Relaxed crystal structures

HfIr (P21/m), relaxed in r2SCAN:
{"group": "P2_1/m", "cell": {"a": 3.097, "b": 4.53, "c": 5.105, "beta": 100.01}, "sites": [["Hf", "2e", 0.0909, 0.25, 0.2797], ["Ir", "2e", 0.4387, 0.25, 0.8091]]}

HfIr (Pnma), relaxed in r2SCAN:
{"group": "Pnma", "cell": {"a": 6.033, "b": 4.426, "c": 5.372}, "sites": [["Hf", "4c", 0.1737, 0.25, 0.1404], ["Ir", "4c", 0.046, 0.25, 0.6719]]}

HfIr (I-43m), relaxed in r2SCAN:
{"group": "I-43m", "cell": {"a": 6.552}, "sites": [["Hf", "2a", 0, 0, 0], ["Hf", "6b", 0, 0.5, 0.5], ["Ir", "8c", 0.2351, 0.2351, 0.2351]]}

HfIr (P213), relaxed in r2SCAN:
{"group": "P2_13", "cell": {"a": 5.263}, "sites": [["Hf", "4a", 0.8332, 0.8332, 0.8332], ["Ir", "4a", 0.1775, 0.1775, 0.1775]]}

HfIr (P31m), relaxed in r2SCAN:
{"group": "P31m", "cell": {"a": 7.825, "c": 5.982}, "sites": [["Hf", "1a", 0, 0, 0], ["Hf", "2b", "1/3", "2/3", 0.0303], ["Hf", "3c", 0.3153, 0, 0.6792], ["Hf", "3c", 0.6512, 0, 0.3577], ["Ir", "1a", 0, 0, 0.4275], ["Ir", "2b", "1/3", "2/3", 0.5843], ["Ir", "3c", 0.3292, 0, 0.1556], ["Ir", "3c", 0.6588, 0, 0.8667]]}
